Relaxed point defects in BaLa2Si28N40 (P1)

Each is one defect in a periodic cell, named by the atoms that it adds and removes. Nearby atoms may have rearranged, and its site needn't be the most stable one. Unless it was free, the lattice is the bulk crystal's, which may come from another functional.

One interstitial He atom (BaHeLa2N40Si28), relaxed in r2SCAN with the lattice free:
72
Lattice="0.0051 -6.7141 0.0065 -6.8461 0.0053 -0.019 5.2964 0.0138 -18.4738" pbc="T T T"
Ba -1.536 -6.125 -18.47
N 1.974 -5.942 -18.473
N -1.161 -2.618 -18.118
Si 4.01 -2.659 -17.56
N 1.212 -3.619 -17.112
N 3.514 -1.139 -17.085
Si 2.158 -0.195 -17.029
Si -0.024 -2.461 -16.827
N 0.585 -0.888 -16.662
N 3.866 -3.904 -16.309
Si 2.224 -4.158 -15.815
N 1.982 -5.838 -15.634
Si 0.395 -6.547 -15.281
N -0.715 -2.819 -15.261
N -1.049 -5.703 -15.206
Si -1.772 -4.189 -15.11
N 1.891 -3.327 -14.354
Si 0.425 -2.488 -14.002
N 0.594 -0.785 -13.847
N -2.494 -4.145 -13.469
La -2.736 -0.22 -13.395
Si 2.667 -4.011 -12.944
N 2.23 -5.604 -12.591
N -0.075 -3.101 -12.487
Si 0.843 -6.522 -12.41
Si -1.334 -4.187 -12.167
N -0.729 -5.782 -12.071
N 2.515 -2.81 -11.689
Si 0.887 -2.508 -11.163
N -2.285 -1.058 -11.015
N 0.654 -0.839 -11.048
Si -0.917 -0.143 -10.686
N -2.027 -3.847 -10.636
Si -3.102 -2.463 -10.512
N 0.495 -3.222 -9.663
Si -0.917 -4.2 -9.362
N -0.693 -5.918 -9.247
He -4.148 -5.767 -9.229
N -3.799 -2.503 -8.891
Si 1.394 -2.588 -8.288
N -1.451 -3.602 -7.843
Si -0.458 -0.151 -7.821
Si -2.665 -2.407 -7.609
N 0.851 -1.151 -7.528
N -1.994 -0.876 -7.423
N 1.237 -3.852 -7.052
Si -0.399 -4.101 -6.585
N -0.622 -5.801 -6.394
Si -2.233 -6.539 -6.08
N -3.364 -2.767 -6.029
N -3.665 -5.693 -5.916
Si -4.39 -4.169 -5.898
N -0.745 -3.342 -5.09
La 1.2 -0.37 -5.053
Si -2.212 -2.495 -4.769
N -1.939 -0.8 -4.652
N -5.123 -4.149 -4.27
Si 0.061 -4.077 -3.716
N -0.358 -5.67 -3.337
N -2.746 -3.12 -3.259
Si -1.767 -6.564 -3.202
Si -3.972 -4.291 -2.979
N -3.307 -5.839 -2.807
N -0.106 -2.899 -2.433
Si -1.737 -2.586 -1.958
N -1.931 -0.896 -1.803
N -4.932 -1.097 -1.46
Si -3.536 -0.205 -1.457
N -4.684 -3.962 -1.419
Si -5.716 -2.554 -1.271
N -2.09 -3.386 -0.484
Si -3.546 -4.253 -0.151
